Relaxed structures from a DFT study of the aqueous half-reaction [CrO2F2(OH)]⁻ + H2O + 3 H⁺ + 3 e⁻ ⇌ [CrF2(OH)2(H2O)2]⁻

They can include metastable forms and fragments. Learned potentials proposed many of the starting structures.

A dissolved species (1 Cr, 2 F, 6 H and 4 O atoms, charge -1, quartet), relaxed in B3LYP-D4 in a continuum of water:
13
pbc="F F F"
Cr 0.023 0.041 -0.331
F -1.043 1.593 0.003
F 1.063 -1.561 -0.418
O 1.167 0.567 1.434
O 1.3 0.987 -1.411
O -1.201 -0.984 1.126
O -1.15 -0.508 -1.749
H 2.025 0.949 1.183
H 0.726 1.262 1.95
H 0.943 1.849 -1.671
H -2.141 -1.006 0.884
H -0.937 -1.916 1.205
H -0.775 -1.275 -2.207

A dissolved species (1 Cr, 2 F, 4 H and 3 O atoms, charge -1, quartet), relaxed in B3LYP-D4 in a continuum of water:
10
pbc="F F F"
Cr -0.25 -0.369 -0.161
F -0.229 -1.792 1.096
F -0.703 1.164 -1.181
O 1.615 -0.175 -0.276
O -0.483 0.896 1.561
O -0.731 -1.551 -1.554
H -0.049 0.575 2.368
H -0.827 -1.086 -2.399
H 1.851 0.521 -0.908
H -0.193 1.817 1.452

A dissolved species (1 Cr, 2 F, 6 H and 4 O atoms, charge -1, quartet), relaxed in B3LYP-D4 in a continuum of water:
13
pbc="F F F"
Cr 0.159 0.143 -0.234
F -0.491 -0.966 -1.652
F 0.627 1.104 1.347
O -1.84 0.001 0.571
O 1.977 0.014 -0.844
O 0.456 -1.692 0.879
O -0.297 1.75 -1.182
H 1.402 -1.86 1.021
H 2.499 0.767 -0.533
H -0.008 2.522 -0.674
H -2.508 -0.122 -0.123
H -2.118 0.794 1.057
H 0.142 -2.456 0.366

A dissolved species (1 Cr, 2 F, 6 H and 4 O atoms, charge -1, quartet), relaxed in B3LYP-D4 in a continuum of water:
13
pbc="F F F"
Cr 0.53 -0.15 -0.108
F 1.668 0.372 1.361
F 1.894 0.018 -1.411
O -1.061 -0.12 1.304
O -0.853 -0.461 -1.431
O 0.164 1.971 -0.314
O 0.865 -2.009 0.239
H -1.836 -0.626 1.007
H -0.815 -0.507 2.161
H -0.476 -0.573 -2.315
H 0.278 2.459 0.519
H -0.735 2.18 -0.617
H 0.377 -2.556 -0.394

A dissolved species (1 Cr, 2 F, 6 H and 4 O atoms, charge -1, quartet), relaxed in B3LYP-D4 in a continuum of water:
13
pbc="F F F"
Cr -0.269 -0.08 -0.544
F -0.191 -1.972 -0.919
F -2.04 0.116 -1.179
O 1.653 -0.319 0.346
O -1.09 -0.704 1.356
O 0.546 0.331 -2.234
O -0.192 1.731 0.141
H 1.806 0.261 1.11
H 1.824 -1.221 0.665
H -0.778 -1.577 1.644
H -0.89 -0.099 2.089
H 0.594 1.29 -2.357
H -0.972 2.242 -0.119

A dissolved species (1 Cr, 2 F, 6 H and 4 O atoms, charge -1, quartet), relaxed in B3LYP-D4 in a continuum of water:
13
pbc="F F F"
Cr -0.273 -0.058 -0.548
F -0.169 -1.921 -1.047
F -2.05 0.155 -1.159
O 1.655 -0.337 0.316
O -1.077 -0.802 1.318
O 0.526 0.474 -2.212
O -0.217 1.705 0.255
H 1.808 0.184 1.121
H 1.834 -1.259 0.564
H -0.687 -1.641 1.614
H -0.952 -0.182 2.055
H 0.576 1.44 -2.262
H -0.974 2.243 -0.015

A dissolved species (1 Cr, 2 F, 6 H and 4 O atoms, charge -1, quartet), relaxed in B3LYP-D4 in a continuum of water:
13
pbc="F F F"
Cr -0.524 0.349 -0.096
F -2.31 0.21 0.511
F -0.883 1.925 -1.08
O 1.523 0.491 -0.646
O -0.068 -1.467 0.903
O 0.054 1.283 1.527
O -0.776 -0.801 -1.66
H 1.857 -0.279 -1.136
H 2.128 0.611 0.104
H 0.615 -1.378 1.587
H 0.231 -2.184 0.318
H -0.703 1.542 2.071
H -1.144 -0.303 -2.404

A dissolved species with 12 outer waters (1 Cr, 2 F, 30 H and 16 O atoms, charge -1, quartet), relaxed in B3LYP-D4 in a continuum of water:
49
pbc="F F F"
Cr 0.863 0.197 -0.331
F 0.651 -0.612 -2.054
F 0.974 0.928 1.465
O -1.158 -0.054 0.007
O 2.807 0.3 -0.554
O 1.098 -1.689 0.536
O 0.601 1.946 -1.143
H 1.978 -2.083 0.32
H 2.989 0.588 -1.465
H 0.799 2.666 -0.519
H -1.782 0.012 -0.758
H -1.583 0.452 0.75
H 0.4 -2.354 0.302
O -1.419 2.363 -2.773
H -0.639 2.227 -2.149
H -1.036 2.369 -3.663
O -4.216 -1.006 1.94
H -3.442 -1.602 2.121
H -4.831 -1.158 2.673
O -1.394 -2.205 -2.493
H -0.578 -1.652 -2.393
H -2.103 -1.534 -2.439
O 4.061 2.406 0.517
H 4.538 2.114 1.308
H 3.601 1.585 0.171
O -2.846 0.188 -2.117
H -2.399 1.012 -2.455
H -3.745 0.449 -1.869
O 2.507 2.111 -3.034
H 1.771 2.078 -2.36
H 2.172 1.605 -3.789
O -0.961 -3.33 -0.075
H -0.806 -4.28 -0.184
H -1.215 -2.984 -0.974
O -0.403 -0.298 3.335
H 0.214 0.125 2.687
H 0.045 -0.273 4.193
O 1.609 3.537 1.272
H 1.259 2.65 1.503
H 2.53 3.317 1.007
O -1.952 -2.455 2.402
H -1.61 -2.747 1.529
H -1.335 -1.753 2.707
O -2.45 1.126 2.078
H -3.194 0.479 2.076
H -1.824 0.758 2.738
O 3.673 -2.156 -0.212
H 3.485 -1.178 -0.365
H 4.295 -2.188 0.529

A dissolved species with 12 outer waters (1 Cr, 2 F, 30 H and 16 O atoms, charge -1, quartet), relaxed in B3LYP-D4 in a continuum of water:
49
pbc="F F F"
Cr 0.015 0.185 0.31
F -0.497 -0.417 -1.43
F 0.443 0.81 2.098
O -1.944 -0.109 0.91
O 1.895 0.171 -0.188
O 0.264 -1.761 1.005
O -0.324 2.012 -0.276
H 1.215 -2.007 1.096
H 2.326 1.045 -0.23
H -0.196 2.646 0.446
H -2.72 0.108 0.335
H -2.223 -0.021 1.858
H -0.184 -2.47 0.459
O 3.007 -1.82 1.109
H 3.296 -1.551 1.994
H 2.731 -0.971 0.649
O 2.065 2.988 2.127
H 1.484 2.196 2.14
H 2.491 2.957 1.246
O -0.084 -0.601 4.253
H 0.107 -1.532 4.066
H 0.202 -0.115 3.439
O 3.165 2.78 -0.469
H 2.543 2.949 -1.222
H 4.059 2.81 -0.84
O -0.939 -3.609 -0.506
H -1.665 -3.107 -0.937
H -0.238 -3.675 -1.202
O -2.629 -1.841 -1.935
H -1.816 -1.288 -1.81
H -3.327 -1.273 -1.558
O 2.412 -1.262 -2.348
H 2.208 -0.694 -1.542
H 3.371 -1.399 -2.322
O -2.65 0.03 3.517
H -3.285 -0.67 3.735
H -1.789 -0.271 3.902
O 1.147 2.927 -2.274
H 0.552 2.582 -1.541
H 0.795 3.801 -2.497
O -2.537 2.528 -1.64
H -2.277 2.486 -2.572
H -1.695 2.341 -1.124
O -3.985 0.427 -0.791
H -4.814 0.732 -0.394
H -3.551 1.236 -1.179
O 1.133 -3.671 -2.312
H 0.855 -3.822 -3.228
H 1.591 -2.789 -2.325
